Relaxed structures: C2/m Ga2O3(100) on P63mc InN(11-20)

2 cells of Ga2O3(100) on 1 of InN(11-20), with [001] along [0001]; the film is strained by +0.9% and −1.4% in the plane and +0.5% along its normal. The learned potential PET-MAD placed the film on the substrate, for up to three pairs of terminations. DFT then relaxed up to 6 Å on each side of the interface, with the rest of the substrate held and the rest of the film rigid, and the same atoms of each slab alone.

The strained slab of C2/m Ga2O3(100) alone (32 Ga and 48 O atoms), relaxed in r2SCAN+rVV10:
80
Lattice="5.723 0 0 0 6.1322 0 0 0 35.84" pbc="T T F"
O 5.421 0.287 6.94
O 5.421 3.353 6.94
O 2.18 0.287 6.962
O 2.18 3.353 6.962
Ga 0.936 1.82 7.199
Ga 0.936 4.886 7.199
Ga 3.806 0.286 7.853
Ga 3.806 3.353 7.853
O 3.819 1.82 8.902
O 3.819 4.886 8.902
O 0.914 1.821 9.089
O 0.914 4.887 9.089
Ga 0.946 0.288 10.089
Ga 0.946 3.354 10.089
Ga 3.713 1.82 10.857
Ga 3.714 4.886 10.857
O 2.538 0.287 10.958
O 5.092 0.285 11.044
O 2.538 3.354 10.959
O 5.092 3.351 11.044
O 3.927 1.831 12.862
O 3.927 4.897 12.862
Ga 5.328 0.267 13.025
O 0.794 1.801 12.967
Ga 5.328 3.333 13.025
O 0.794 4.867 12.967
Ga 2.375 1.819 13.884
Ga 2.375 4.885 13.884
O 2.409 0.286 14.912
O 2.409 3.352 14.912
O 5.18 0.278 14.96
O 5.18 3.344 14.96
Ga 5.213 1.812 15.988
Ga 5.213 4.878 15.988
Ga 2.26 0.296 16.846
Ga 2.26 3.363 16.846
O 1.072 1.83 16.905
O 1.072 4.896 16.905
O 3.661 1.801 17.009
O 3.661 4.867 17.009
O 2.49 0.298 18.834
O 2.49 3.364 18.834
O 5.08 0.268 18.939
O 5.08 3.334 18.939
Ga 3.892 1.8 18.997
Ga 3.892 4.866 18.997
Ga 0.938 0.286 19.857
Ga 0.938 3.352 19.857
O 0.973 1.819 20.884
O 3.744 1.811 20.932
O 0.973 4.885 20.884
O 3.744 4.877 20.932
Ga 3.777 0.279 21.96
Ga 3.777 3.345 21.96
Ga 0.824 1.829 22.819
Ga 0.824 4.896 22.819
O 5.358 0.296 22.877
O 5.358 3.363 22.877
O 2.224 0.268 22.981
O 2.224 3.334 22.981
O 1.062 1.811 24.795
O 1.062 4.877 24.795
O 3.615 1.809 24.877
O 3.615 4.875 24.877
Ga 2.439 0.276 24.994
Ga 2.439 3.342 24.994
Ga 5.207 1.809 25.747
Ga 5.207 4.875 25.747
O 5.239 0.276 26.748
O 5.239 3.342 26.748
O 2.333 0.276 26.947
O 2.333 3.342 26.947
Ga 2.344 1.809 28
Ga 2.344 4.875 28
Ga 5.213 0.278 28.639
Ga 5.213 3.344 28.639
O 0.726 1.81 28.908
O 3.971 1.811 28.89
O 0.726 4.876 28.908
O 3.971 4.877 28.89
